Relaxed surfaces of Sc6RuTe2 (P-62m)

Miller indices refer to the conventional cell with roughly a = 7.7 Å, c = 3.8 Å. A slab's termination, or an adsorbate's site, needn't be the most stable one. Unless it was free, the lattice is the bulk crystal's, which may come from another functional.

A (10-10) slab (2 Ru, 12 Sc and 4 Te atoms), relaxed in r2SCAN+rVV10:
18
Lattice="3.8187 0 0 0 7.7073 0 0 0 26.7513" pbc="T T F"
Sc 0 6.121 7.666
Te 1.909 3.888 7.868
Sc 1.909 1.003 8.317
Ru 0 0.053 9.723
Sc 0 3.018 10.082
Sc 1.909 5.911 10.128
Sc 1.909 0.877 11.575
Te 1.909 3.821 12.29
Sc 0 6.138 12.711
Sc 0 2.284 14.04
Te 1.909 7.675 14.461
Sc 1.909 4.73 15.176
Sc 1.909 2.057 16.623
Sc 0 6.871 16.669
Ru 0 3.907 17.028
Sc 1.909 4.856 18.434
Te 1.909 0.034 18.884
Sc 0 2.268 19.086

A (11-21) slab (4 Ru, 24 Sc and 8 Te atoms), relaxed in r2SCAN+rVV10 with the first 18 atoms held:
36
Lattice="8.6014 0 0 -1.7577 8.4199 0 0 0 24.4556" pbc="T T F"
Sc 3.477 4.278 10.162
Ru 5.148 6.334 10.224
Sc 1.339 1.647 10.833
Sc 6.93 0.468 10.933
Sc -0.958 6.879 10.933
Sc 6.487 3.878 11.276
Sc 2.47 7.143 11.276
Te 4.301 1.764 11.581
Te 0.848 4.57 11.581
Ru 0 0 12.937
Sc 5.172 6.363 12.875
Sc 3.034 3.733 13.546
Sc 2.495 0.545 13.646
Sc 0.024 2.554 13.646
Sc 5.923 0.809 13.989
Sc -0.419 5.964 13.989
Te 5.996 3.85 14.293
Te 2.543 6.656 14.293
Sc 1.951 2.401 7.515
Ru 3.406 4.19 7.754
Sc 5.978 4.837 8.215
Sc 3.514 6.84 8.215
Sc 6.499 7.996 8.366
Te 7.807 2.506 8.65
Te 0.858 8.155 8.65
Sc 4.855 1.86 8.686
Sc 0.828 5.133 8.686
Sc 6.814 8.384 15.582
Ru 1.642 2.02 15.729
Sc 4.732 5.822 16.152
Sc 4.072 2.566 16.267
Sc 1.68 4.51 16.267
Sc 7.603 2.9 16.566
Sc 1.285 8.035 16.566
Te 5.968 0.392 17.097
Te -0.835 5.922 17.097

A (21-31) slab (5 Ru, 30 Sc and 10 Te atoms), relaxed in r2SCAN+rVV10 with the first 18 atoms held:
45
Lattice="8.6014 0 0 -0.0624 10.8502 0 0 0 25.4176" pbc="T T F"
Sc 5.923 1.046 10.715
Sc 1.277 8.735 11.531
Sc 4.73 6.465 11.66
Te 4.238 9.482 11.653
Ru 1.695 2.698 12.004
Sc 1.719 5.348 12.052
Te 7.691 6.764 12.354
Sc 0.024 0.691 12.458
Sc 4.191 3.403 12.554
Sc 7.619 3.744 12.82
Sc 3.034 0.582 13.636
Te 5.996 1.329 13.758
Sc 6.425 9.162 13.765
Ru 3.391 5.395 14.109
Sc 3.414 8.046 14.157
Te 0.785 9.462 14.459
Sc 1.719 3.389 14.563
Sc 5.886 6.101 14.659
Sc 1.383 1.131 7.656
Sc 6.775 10.605 7.711
Sc 5.256 6.13 7.973
Te 4.265 1.18 8.076
Ru 6.614 8.011 8.34
Sc 0.669 8.806 8.287
Sc 4.213 9.068 8.807
Te 2.533 6.614 9.332
Ru 0.001 0.139 9.515
Sc 8.089 6.128 9.544
Sc 2.977 3.619 9.645
Sc 8.573 2.721 9.966
Te 5.917 4.096 10.123
Sc 2.465 0.662 10.498
Sc 7.005 9.057 10.546
Sc 0.689 6.527 14.945
Sc 8.221 1.01 15.725
Sc 4.847 3.33 15.653
Te 7.744 4.042 15.902
Sc 5.077 10.631 16.202
Ru 5.09 8.051 16.368
Te 2.661 1.399 16.644
Sc 3.348 6.137 16.681
Sc 7.495 8.868 16.725
Sc 2.398 9.217 16.869
Sc 6.464 6.152 17.625
Te 0.782 7.052 18.033

A (31-40) slab (6 Ru, 36 Sc and 12 Te atoms), relaxed in r2SCAN+rVV10 with the first 21 atoms held:
54
Lattice="3.8187 0 0 0 27.7891 0 0 0 27.6348" pbc="T T F"
Te 1.909 3.206 11.86
Sc 1.909 13.178 12.036
Sc 1.909 7.992 12.393
Ru 0 14.963 12.478
Sc 0 5.409 12.78
Sc 1.909 23.72 13.004
Te 1.909 26.72 13.095
Sc 0 17.865 13.195
Sc 0 1.309 13.309
Te 1.909 10.688 13.712
Sc 1.909 20.66 13.887
Sc 1.909 15.473 14.244
Ru 0 22.445 14.329
Sc 0 12.891 14.631
Sc 1.909 3.413 14.855
Te 1.909 6.413 14.946
Sc 0 25.346 15.047
Sc 0 8.79 15.16
Te 1.909 18.17 15.563
Sc 1.909 0.353 15.738
Sc 1.909 22.955 16.095
Sc 1.909 1.172 7.536
Te 1.909 4.163 7.623
Sc 0 6.42 7.962
Sc 1.909 25.924 8.279
Ru 0 27.601 8.892
Sc 1.909 8.842 9.164
Te 1.909 11.772 9.376
Sc 0 2.893 9.569
Sc 0 13.975 9.84
Te 1.909 23.474 10.022
Sc 1.909 5.744 10.266
Ru 0 7.653 10.353
Sc 1.909 0.501 10.525
Sc 0 25.681 10.948
Sc 1.909 16.27 11.146
Te 1.909 19.275 11.24
Sc 0 10.4 11.336
Sc 0 21.613 11.433
Sc 0 20.292 16.214
Ru 0 2.151 16.506
Sc 1.909 10.922 16.718
Sc 0 16.214 16.658
Te 1.909 13.987 16.812
Sc 0 5.095 16.881
Te 1.909 25.614 17.386
Sc 1.909 7.966 17.563
Sc 1.909 2.691 18.095
Sc 0 27.783 18.104
Ru 0 9.656 18.42
Sc 0 12.51 18.5
Te 1.909 5.428 19.228
Sc 0 7.565 19.997
Sc 1.909 10.309 19.966

A (10-11) slab (4 Ru, 24 Sc and 8 Te atoms), relaxed in r2SCAN+rVV10 with the first 14 atoms held:
36
Lattice="7.7073 0 0 3.8536 7.6899 0 0 0 27.7862" pbc="T T F"
Sc 10.642 7.256 11.555
Te 7.707 6.707 11.869
Sc 4.719 1.896 12.422
Ru 7.707 1.896 12.422
Te 3.854 4.776 12.974
Sc 6.788 4.227 13.288
Sc 5.348 7.34 13.707
Sc 1.839 2.844 14.079
Sc 9.202 6.039 14.451
Sc 6.788 1.462 14.87
Te 3.854 0.913 15.184
Sc 4.719 3.793 15.736
Ru 7.707 3.793 15.736
Te 3.854 6.672 16.289
Sc 5.725 6.828 7.583
Sc 1.399 2.173 8.088
Te 7.751 4.823 8.393
Sc 2.934 5.537 8.411
Ru 4.004 7.645 9.095
Sc 4.67 0.055 9.227
Te 3.893 2.917 9.505
Sc 6.785 2.431 10.085
Sc 5.379 5.479 10.436
Sc 1.864 1.009 10.846
Sc 9.235 4.176 11.051
Sc 6.754 6.069 16.384
Sc 1.531 1.454 17.049
Sc 9.511 4.766 17.4
Sc 5.357 0.281 17.778
Sc 6.882 3.459 18.328
Te 3.915 2.968 18.633
Ru 7.45 6.215 18.812
Sc 4.716 5.876 18.922
Te 7.572 0.878 19.795
Sc 2.813 0.555 19.967
Sc 9.208 6.056 20.358

A (21-30) slab (5 Ru, 30 Sc and 10 Te atoms), relaxed in r2SCAN+rVV10 with the first 18 atoms held:
45
Lattice="3.8187 0 0 0 20.3916 0 0 0 28.1516" pbc="T T F"
Te 1.909 2.913 12.018
Sc 0 10.107 12.155
Sc 1.909 15.955 12.496
Te 1.909 18.935 12.858
Sc 1.909 7.63 12.982
Sc 0 5.023 13.133
Sc 1.909 12.828 13.098
Sc 0 0.892 13.287
Ru 0 14.565 13.699
Te 1.909 10.196 14.54
Sc 0 17.389 14.678
Sc 1.909 2.847 15.018
Te 1.909 5.826 15.381
Sc 1.909 14.913 15.505
Sc 1.909 20.111 15.62
Sc 0 12.306 15.656
Sc 0 8.174 15.81
Ru 0 1.457 16.222
Sc 1.909 1.295 7.528
Te 1.909 4.27 7.888
Sc 1.909 18.585 7.985
Sc 0 6.493 8.428
Ru 0 20.196 8.747
Te 1.909 15.994 9.52
Sc 0 2.826 9.709
Sc 1.909 8.816 9.834
Sc 1.909 0.349 10.432
Te 1.909 11.741 10.352
Sc 0 18.106 10.62
Sc 1.909 5.609 10.66
Sc 0 14.035 10.824
Ru 0 7.524 10.908
Te 1.909 17.431 17.099
Sc 0 4.385 17.153
Sc 1.909 10.133 17.556
Te 1.909 13.171 17.923
Sc 0 19.539 17.902
Sc 1.909 1.816 18.024
Sc 0 15.395 17.995
Sc 1.909 7.122 18.124
Ru 0 8.741 19.14
Te 1.909 4.401 19.493
Sc 0 11.541 19.484
Sc 0 6.456 20.477
Sc 1.909 9.193 20.746

A (10-11) slab (8 Ru, 48 Sc and 16 Te atoms), relaxed in r2SCAN+rVV10:
72
Lattice="7.7073 0 0 0 15.3797 0 0 0 28.1582" pbc="T T F"
Sc 4.723 14.806 7.608
Ru 7.396 15.026 7.75
Te 3.787 2.753 7.895
Te 7.701 10.581 7.877
Sc 6.659 1.956 8.054
Sc 2.878 10.248 8.22
Sc 1.371 13.162 8.771
Sc 1.688 0.927 9.111
Sc 5.394 5.137 9.057
Sc 5.791 8.673 9.156
Sc 5.44 11.955 9.376
Sc 1.571 4.094 9.549
Te 0.14 6.679 10.03
Sc 3.086 7.336 10.006
Sc 6.781 15.046 10.14
Te 3.814 14.45 10.268
Ru 3.879 9.81 10.386
Ru 7.491 2.304 10.498
Sc 4.692 1.998 10.712
Sc 0.877 9.631 10.721
Te 7.703 12.471 11.329
Te 3.826 4.771 11.418
Sc 2.947 11.922 11.571
Sc 6.844 4.355 11.809
Sc 5.467 7.26 12.067
Sc 1.561 14.939 12.141
Sc 5.697 10.466 12.342
Sc 1.791 2.815 12.396
Sc 1.581 6.103 12.842
Sc 5.334 13.719 12.86
Sc 6.815 1.431 13.106
Sc 3.015 9.151 13.144
Te 3.867 0.935 13.519
Te 0.068 8.592 13.481
Sc 0.897 11.48 13.991
Ru 3.817 11.604 13.971
Ru 7.671 3.671 14.187
Sc 4.75 3.795 14.168
Te 0.013 14.34 14.639
Te 3.922 6.683 14.677
Sc 6.869 6.124 15.015
Sc 2.962 13.844 15.052
Sc 1.48 1.556 15.299
Sc 5.434 9.172 15.316
Sc 1.843 4.809 15.816
Sc 5.645 12.46 15.762
Sc 5.415 0.336 16.017
Sc 1.613 8.015 16.092
Sc 2.991 10.92 16.349
Sc 6.801 3.353 16.587
Te 7.68 10.504 16.74
Te 3.849 2.804 16.829
Sc 4.731 5.644 17.437
Sc 0.838 13.277 17.447
Ru 3.637 12.971 17.66
Ru 0.025 5.465 17.772
Te 7.667 0.825 17.891
Sc 2.927 0.229 18.018
Te 3.993 8.596 18.128
Sc 6.939 7.939 18.152
Sc 5.425 11.181 18.61
Sc 1.586 3.32 18.782
Sc 1.938 6.602 19.002
Sc 5.541 14.348 19.047
Sc 1.541 10.138 19.101
Sc 5.225 2.113 19.387
Sc 6.731 5.027 19.938
Sc 2.806 13.319 20.104
Te 3.848 4.694 20.281
Te 7.64 12.522 20.263
Ru 3.543 0.249 20.409
Sc 0.869 0.469 20.55

A (0001) slab (3 Ru, 18 Sc and 6 Te atoms), relaxed in r2SCAN+rVV10 with the first 9 atoms held:
27
Lattice="7.7073 0 0 -3.8536 6.6747 0 0 0 24.4467" pbc="T T F"
Sc 1.839 0 11.269
Sc -0.919 1.593 11.269
Te 3.854 2.225 11.269
Te 0 4.45 11.269
Sc 2.934 5.082 11.269
Ru 0 0 13.178
Sc 4.719 0 13.178
Sc 1.494 2.588 13.178
Sc -2.359 4.086 13.178
Te 3.854 2.225 7.365
Te 0 4.45 7.365
Sc 1.936 0 7.559
Sc -0.968 1.677 7.559
Sc 2.885 4.998 7.559
Ru 0 0 9.114
Sc 4.678 0 9.397
Sc 1.514 2.623 9.397
Sc -2.339 4.052 9.397
Sc 1.861 0 15
Sc -0.931 1.612 15
Sc 2.923 5.063 15
Te 3.854 2.225 15.236
Te 0 4.45 15.236
Ru 0 0 16.726
Sc 5.027 0 17.006
Sc 1.34 2.321 17.006
Sc -2.514 4.354 17.006

A (31-40) slab (6 Ru, 36 Sc and 12 Te atoms), relaxed in r2SCAN+rVV10 with the first 28 atoms held:
54
Lattice="3.8187 0 0 0 27.7891 0 0 0 29.1812" pbc="T T F"
Sc 1.909 5.697 11.731
Sc 1.909 0.51 12.088
Ru 0 7.482 12.173
Sc 0 25.717 12.475
Sc 1.909 16.238 12.699
Te 1.909 19.239 12.79
Sc 0 10.383 12.891
Sc 0 21.616 13.004
Te 1.909 3.206 13.407
Sc 1.909 13.178 13.582
Sc 1.909 7.992 13.939
Ru 0 14.963 14.024
Sc 0 5.409 14.326
Sc 1.909 23.72 14.55
Te 1.909 26.72 14.641
Sc 0 17.865 14.742
Sc 0 1.309 14.855
Te 1.909 10.688 15.258
Sc 1.909 20.66 15.433
Sc 1.909 15.473 15.791
Ru 0 22.445 15.875
Sc 0 12.891 16.177
Sc 1.909 3.413 16.401
Te 1.909 6.413 16.492
Sc 0 25.346 16.593
Sc 0 8.79 16.706
Te 1.909 18.17 17.109
Sc 1.909 0.353 17.285
Sc 0 26.962 7.589
Sc 1.909 1.319 9.05
Te 1.909 4.229 9.092
Sc 0 6.418 9.506
Sc 1.909 25.873 9.93
Ru 0 27.623 10.036
Sc 1.909 8.726 10.82
Te 1.909 11.68 10.928
Sc 0 2.979 11.102
Sc 0 13.881 11.337
Te 1.909 23.45 11.597
Sc 1.909 22.921 17.661
Sc 0 20.275 17.754
Ru 0 2.078 18.037
Sc 1.909 10.853 18.265
Te 1.909 13.894 18.282
Sc 0 5.119 18.431
Te 1.909 25.609 18.931
Sc 1.909 7.948 19.113
Sc 1.909 2.709 19.614
Sc 0 27.785 19.671
Ru 0 9.743 19.961
Sc 0 12.484 20.026
Te 1.909 5.414 20.78
Sc 0 7.551 21.506
Sc 1.909 10.264 21.55

A (21-31) slab (5 Ru, 30 Sc and 10 Te atoms), relaxed in r2SCAN+rVV10 with the first 18 atoms held:
45
Lattice="8.6014 0 0 -0.0624 10.8502 0 0 0 25.303" pbc="T T F"
Sc 5.923 1.046 10.722
Sc 1.277 8.735 11.538
Sc 4.73 6.465 11.667
Te 4.238 9.482 11.66
Ru 1.695 2.698 12.011
Sc 1.719 5.348 12.059
Te 7.691 6.764 12.361
Sc 0.024 0.691 12.465
Sc 4.191 3.403 12.561
Sc 7.619 3.744 12.827
Sc 3.034 0.582 13.643
Te 5.996 1.329 13.765
Sc 6.425 9.162 13.772
Ru 3.391 5.395 14.116
Sc 3.414 8.046 14.164
Te 0.785 9.462 14.466
Sc 1.719 3.389 14.57
Sc 5.886 6.101 14.666
Te 0.657 4.006 7.473
Sc 1.361 1.211 7.639
Sc 6.789 10.611 7.743
Sc 5.203 6.137 7.937
Te 4.254 1.174 8.075
Sc 0.612 8.741 8.241
Ru 6.558 7.966 8.375
Sc 4.207 9.084 8.826
Ru 0.055 0.042 9.519
Sc 8.091 6.006 9.476
Te 2.549 6.695 9.455
Sc 2.904 3.66 9.562
Sc 8.539 2.647 9.957
Te 5.876 4.071 10.129
Sc 2.48 0.702 10.507
Sc 6.994 9.033 10.551
Sc 0.646 6.534 14.904
Sc 8.21 0.975 15.744
Sc 4.85 3.322 15.669
Te 7.771 4.074 15.962
Sc 5.082 10.579 16.213
Ru 5.04 7.995 16.412
Te 2.672 1.392 16.639
Sc 3.277 6.081 16.642
Sc 7.524 8.748 16.715
Sc 2.368 9.207 16.872
Sc 6.252 6.068 17.672
